Relaxed structures: Fm-3m Co2MnAl(110) on P21/m ZrTe3(001)

1 cell of Co2MnAl(110) on 1 of ZrTe3(001), with [1-10] along [010]; the film is strained by +4.8% and −0.5% in the plane and −2.4% along its normal. The learned potential PET-MAD placed the film on the substrate, for up to three pairs of terminations. DFT then relaxed up to 6 Å on each side of the interface, with the rest of the substrate held and the rest of the film rigid, and the same atoms of each slab alone.

The interface (6 Al, 12 Co, 6 Mn, 12 Te and 4 Zr atoms), relaxed in r2SCAN+rVV10:
40
Lattice="3.9717 0 0 0 5.9159 0 0 0 43.2" pbc="T T F"
Te 0.996 0.997 7.124
Te 0.992 3.787 7.173
Zr 2.98 2.375 8.841
Te 2.979 5.337 9.985
Te 0.993 2.366 11.044
Zr 0.993 5.329 12.181
Te 2.979 3.914 13.847
Te 2.979 0.789 13.919
Te 0.993 2.373 17.221
Te 0.993 5.163 17.294
Zr 2.979 3.748 18.96
Te 2.981 0.794 20.123
Te 0.997 3.748 21.154
Zr 0.999 0.797 22.289
Te 2.988 2.29 23.977
Te 2.988 5.219 23.976
Mn 0.99 0.797 26.454
Co 2.971 2.36 26.465
Co 2.971 5.151 26.464
Al 0.986 3.756 26.652
Al 2.977 0.798 28.439
Co 0.991 2.247 28.484
Mn 2.976 3.756 28.487
Co 0.991 5.264 28.485
Co 2.979 2.269 30.433
Al 0.994 3.756 30.435
Co 2.979 5.243 30.433
Mn 0.993 0.798 30.454
Al 2.978 0.798 32.402
Co 0.992 2.277 32.402
Mn 2.978 3.756 32.402
Co 0.992 5.235 32.402
Mn 0.992 0.798 34.351
Co 2.978 2.277 34.351
Al 0.992 3.756 34.351
Co 2.978 5.235 34.351
Al 2.978 0.798 36.3
Co 0.992 2.277 36.3
Mn 2.978 3.756 36.3
Co 0.992 5.235 36.3

The strained slab of Fm-3m Co2MnAl(110) alone (6 Al, 12 Co and 6 Mn atoms), relaxed in r2SCAN+rVV10:
24
Lattice="3.9717 0 0 0 5.9159 0 0 0 23.04" pbc="T T F"
Co 2.066 2.277 6.538
Co 2.066 5.195 6.538
Mn 0.08 0.778 6.66
Al 0.08 3.736 6.678
Mn 2.066 3.736 8.547
Al 2.066 0.778 8.556
Co 0.08 2.25 8.587
Co 0.08 5.222 8.587
Mn 0.079 0.778 10.543
Co 2.065 2.251 10.534
Al 0.079 3.736 10.539
Co 2.065 5.221 10.534
Al 2.065 0.778 12.495
Co 0.079 2.257 12.495
Mn 2.065 3.736 12.495
Co 0.079 5.215 12.495
Mn 0.079 0.778 14.444
Co 2.065 2.257 14.444
Al 0.079 3.736 14.444
Co 2.065 5.215 14.444
Al 2.065 0.778 16.393
Co 0.079 2.257 16.393
Mn 2.065 3.736 16.393
Co 0.079 5.215 16.393
